Relaxed surfaces of Mo19N27 (P31m)

Miller indices refer to the conventional cell with roughly a = 4.9 Å, c = 21.7 Å. A slab's termination, or an adsorbate's site, needn't be the most stable one. Unless it was free, the lattice is the bulk crystal's, which may come from another functional.

A (0001) slab (19 Mo and 27 N atoms), relaxed in r2SCAN with the first 23 atoms held:
46
Lattice="4.9528 0 0 -2.4764 4.2892 0 0 0 34.8448" pbc="T T F"
N 3.303 0 6.179
N 0.825 1.429 6.179
N -1.651 2.86 6.179
Mo 1.651 0 7.256
Mo -0.826 1.43 7.256
Mo 1.651 2.859 7.256
N 3.305 0 8.561
N 0.824 1.427 8.561
N -1.652 2.862 8.561
N 3.301 0 9.929
N 0.826 1.43 9.929
N -1.651 2.859 9.929
Mo 0 0 11.229
Mo 2.476 1.43 11.176
Mo 0 2.859 11.176
N 3.301 0 12.495
N 0.826 1.43 12.495
N -1.651 2.859 12.495
Mo 2.476 1.43 13.939
Mo 0 2.859 13.939
N 1.655 0 15.387
N -0.827 1.433 15.387
N 1.649 2.856 15.387
Mo 0 0 16.7
Mo 2.476 1.43 16.699
Mo 0 2.859 16.699
N 1.656 0 18.013
N -0.828 1.435 18.013
N 1.648 2.855 18.013
Mo 2.476 1.43 19.462
Mo 0 2.859 19.462
N 3.305 0 20.901
N 0.824 1.427 20.901
N -1.652 2.862 20.901
Mo 0 0 22.16
Mo 2.476 1.43 22.228
Mo 0 2.859 22.228
N 3.301 0 23.577
N 0.826 1.43 23.577
N -1.651 2.859 23.577
Mo 0 0 25.055
Mo 2.476 1.43 25.101
Mo 0 2.859 25.101
N 3.303 0 26.196
N 0.825 1.429 26.196
N -1.651 2.86 26.196

A (0001) slab with F added as an adsorbate (1 F, 57 Mo and 81 N atoms), relaxed in r2SCAN with the first 69 atoms held:
139
Lattice="0 8.5784 0 -7.4291 4.2892 0 0 0 34.8448" pbc="T T F"
N -1.651 2.86 6.179
N -4.126 4.289 6.179
N -6.604 5.718 6.179
N -1.651 5.718 6.179
N -4.128 7.149 6.179
N -6.603 8.578 6.179
N -1.65 8.578 6.179
N -4.128 10.007 6.179
N -6.604 11.439 6.179
Mo -0.826 1.43 7.256
Mo -3.302 2.859 7.256
Mo -5.778 4.289 7.256
Mo -0.825 4.289 7.256
Mo -3.302 5.719 7.256
Mo -5.778 7.148 7.256
Mo -0.826 7.148 7.256
Mo -3.301 8.578 7.256
Mo -5.778 10.009 7.256
N -1.652 2.862 8.561
N -4.124 4.289 8.561
N -6.605 5.716 8.561
N -1.652 5.716 8.561
N -4.129 7.151 8.561
N -6.601 8.578 8.561
N -1.648 8.578 8.561
N -4.129 10.006 8.561
N -6.605 11.44 8.561
N -1.651 2.859 9.929
N -4.128 4.289 9.929
N -6.603 5.719 9.929
N -1.651 5.719 9.929
N -4.127 7.148 9.929
N -6.604 8.578 9.929
N -1.652 8.578 9.929
N -4.127 10.009 9.929
N -6.603 11.437 9.929
Mo 0 0 11.229
Mo -2.476 1.43 11.176
Mo -4.953 2.859 11.176
Mo 0 2.859 11.176
Mo -2.476 4.289 11.229
Mo -4.953 5.719 11.176
Mo 0 5.719 11.176
Mo -2.476 7.149 11.176
Mo -4.953 8.578 11.229
N -1.651 2.859 12.495
N -4.128 4.289 12.495
N -6.603 5.719 12.495
N -1.651 5.719 12.495
N -4.127 7.148 12.495
N -6.604 8.578 12.495
N -1.651 8.578 12.495
N -4.127 10.008 12.495
N -6.603 11.438 12.495
Mo -2.476 1.43 13.939
Mo -4.953 2.859 13.939
Mo 0 2.859 13.939
Mo -4.953 5.719 13.939
Mo 0 5.719 13.939
Mo -2.476 7.149 13.939
N -0.827 1.433 15.387
N -3.304 2.856 15.387
N -5.775 4.289 15.387
N -0.822 4.289 15.387
N -3.304 5.722 15.387
N -5.78 7.145 15.387
N -0.827 7.145 15.387
N -3.298 8.578 15.387
N -5.78 10.011 15.387
Mo 0 0 16.7
Mo -2.475 1.43 16.699
Mo -4.953 2.859 16.696
Mo 0 2.859 16.706
Mo -2.476 4.289 16.7
Mo -4.953 5.72 16.699
Mo -0.001 5.718 16.699
Mo -2.476 7.149 16.699
Mo -4.952 8.578 16.7
N -0.827 1.433 18.016
N -3.304 2.854 18.01
N -5.772 4.29 18.01
N -0.821 4.289 18.016
N -3.306 5.725 18.013
N -5.78 7.145 18.016
N -0.828 7.142 18.013
N -3.295 8.579 18.013
N -5.782 10.013 18.01
Mo -4.953 2.859 19.446
Mo 0 2.859 19.488
Mo -4.949 5.728 19.46
Mo -0.01 5.718 19.46
Mo -2.476 7.149 19.461
Mo -2.47 10 19.46
N -1.63 2.855 20.924
N -4.117 4.288 20.883
N -6.61 5.739 20.924
N -1.652 5.716 20.904
N -4.129 7.151 20.904
N -6.618 8.563 20.924
N -1.648 8.579 20.904
N -4.133 10 20.883
N -6.607 11.447 20.883
Mo -4.953 2.859 22.192
Mo -7.421 4.288 22.156
Mo -2.481 4.283 22.156
Mo -4.949 5.708 22.218
Mo -2.476 7.149 22.231
Mo -4.956 8.586 22.156
Mo -7.421 10.016 22.218
Mo -2.488 10.011 22.218
Mo 0 2.859 22.332
N -1.719 2.857 23.543
N -6.567 5.661 23.543
N -6.572 8.639 23.543
N -4.13 4.281 23.553
N -1.65 5.725 23.601
N -4.122 7.145 23.601
N -1.657 8.576 23.601
N -4.133 10.014 23.553
N -6.596 11.44 23.553
Mo -4.953 2.859 24.979
Mo -2.49 4.297 25.046
Mo -4.939 8.587 25.046
Mo 0 8.562 25.046
Mo -4.935 5.71 25.077
Mo -0.001 5.738 25.077
Mo -2.476 7.149 25.075
Mo -2.493 9.997 25.077
N -4.121 4.299 26.132
N -4.122 9.998 26.132
N -6.615 11.439 26.132
N -1.633 5.689 26.201
N -4.162 7.148 26.201
N -1.634 8.609 26.201
N -1.701 2.864 26.32
N -6.583 5.673 26.32
N -6.575 8.619 26.32
Mo 0 2.859 26.967
F 0 2.859 28.817

A (0001) slab (57 Mo and 81 N atoms), relaxed in r2SCAN with the first 69 atoms held:
138
Lattice="0 8.5784 0 -7.4291 4.2892 0 0 0 34.8448" pbc="T T F"
N -1.651 2.86 6.179
N -4.126 4.289 6.179
N -6.604 5.718 6.179
N -1.651 5.718 6.179
N -4.128 7.149 6.179
N -6.603 8.578 6.179
N -1.65 8.578 6.179
N -4.128 10.007 6.179
N -6.604 11.439 6.179
Mo -0.826 1.43 7.256
Mo -3.302 2.859 7.256
Mo -5.778 4.289 7.256
Mo -0.825 4.289 7.256
Mo -3.302 5.719 7.256
Mo -5.778 7.148 7.256
Mo -0.826 7.148 7.256
Mo -3.301 8.578 7.256
Mo -5.778 10.009 7.256
N -1.652 2.862 8.561
N -4.124 4.289 8.561
N -6.605 5.716 8.561
N -1.652 5.716 8.561
N -4.129 7.151 8.561
N -6.601 8.578 8.561
N -1.648 8.578 8.561
N -4.129 10.006 8.561
N -6.605 11.44 8.561
N -1.651 2.859 9.929
N -4.128 4.289 9.929
N -6.603 5.719 9.929
N -1.651 5.719 9.929
N -4.127 7.148 9.929
N -6.604 8.578 9.929
N -1.652 8.578 9.929
N -4.127 10.009 9.929
N -6.603 11.437 9.929
Mo 0 0 11.229
Mo -2.476 1.43 11.176
Mo -4.953 2.859 11.176
Mo 0 2.859 11.176
Mo -2.476 4.289 11.229
Mo -4.953 5.719 11.176
Mo 0 5.719 11.176
Mo -2.476 7.149 11.176
Mo -4.953 8.578 11.229
N -1.651 2.859 12.495
N -4.128 4.289 12.495
N -6.603 5.719 12.495
N -1.651 5.719 12.495
N -4.127 7.148 12.495
N -6.604 8.578 12.495
N -1.651 8.578 12.495
N -4.127 10.008 12.495
N -6.603 11.438 12.495
Mo -2.476 1.43 13.939
Mo -4.953 2.859 13.939
Mo 0 2.859 13.939
Mo -4.953 5.719 13.939
Mo 0 5.719 13.939
Mo -2.476 7.149 13.939
N -0.827 1.433 15.387
N -3.304 2.856 15.387
N -5.775 4.289 15.387
N -0.822 4.289 15.387
N -3.304 5.722 15.387
N -5.78 7.145 15.387
N -0.827 7.145 15.387
N -3.298 8.578 15.387
N -5.78 10.011 15.387
Mo 0 0 16.7
Mo -2.476 1.43 16.699
Mo -4.953 2.859 16.7
Mo 0 2.859 16.703
Mo -2.476 4.289 16.7
Mo -4.953 5.719 16.699
Mo 0 5.718 16.699
Mo -2.476 7.149 16.697
Mo -4.953 8.578 16.7
N -0.828 1.435 18.016
N -3.305 2.855 18.013
N -5.772 4.289 18.013
N -0.819 4.289 18.016
N -3.305 5.725 18.012
N -5.782 7.144 18.016
N -0.829 7.143 18.012
N -3.295 8.578 18.012
N -5.781 10.013 18.013
Mo -2.472 1.427 19.459
Mo -4.953 2.859 19.465
Mo 0 2.859 19.478
Mo -4.952 5.724 19.459
Mo -0.005 5.717 19.459
Mo -2.476 7.149 19.452
N -1.646 2.855 20.915
N -4.128 4.28 20.903
N -6.602 5.725 20.915
N -1.648 5.712 20.899
N -4.135 7.15 20.899
N -6.61 8.577 20.915
N -1.646 8.584 20.899
N -4.134 10.013 20.903
N -6.596 11.442 20.903
Mo -4.953 2.859 22.248
Mo -2.485 4.285 22.161
Mo -4.95 5.706 22.221
Mo -2.476 7.149 22.21
Mo -4.952 8.588 22.161
Mo -7.419 10.017 22.221
Mo -2.489 10.012 22.221
Mo -7.422 12.862 22.161
Mo 0 2.859 22.295
N -1.697 2.859 23.525
N -6.58 5.679 23.525
N -6.581 8.619 23.525
N -4.12 4.297 23.573
N -1.645 5.718 23.575
N -4.131 7.144 23.575
N -1.653 8.584 23.575
N -4.124 9.998 23.573
N -6.614 11.44 23.573
Mo -2.454 4.308 25.04
Mo -2.476 7.149 25.003
Mo -4.948 8.549 25.04
Mo -0.028 8.588 25.04
Mo -4.942 5.745 25.062
Mo -0.028 5.715 25.062
Mo -2.459 9.986 25.062
Mo -4.953 2.859 25.275
N -4.121 4.299 26.19
N -1.658 5.733 26.171
N -4.112 7.148 26.171
N -1.659 8.565 26.171
N -4.122 9.998 26.19
N -6.616 11.438 26.19
N -1.827 2.862 26.349
N -6.518 5.566 26.349
N -6.514 8.73 26.349
Mo 0 2.859 26.361
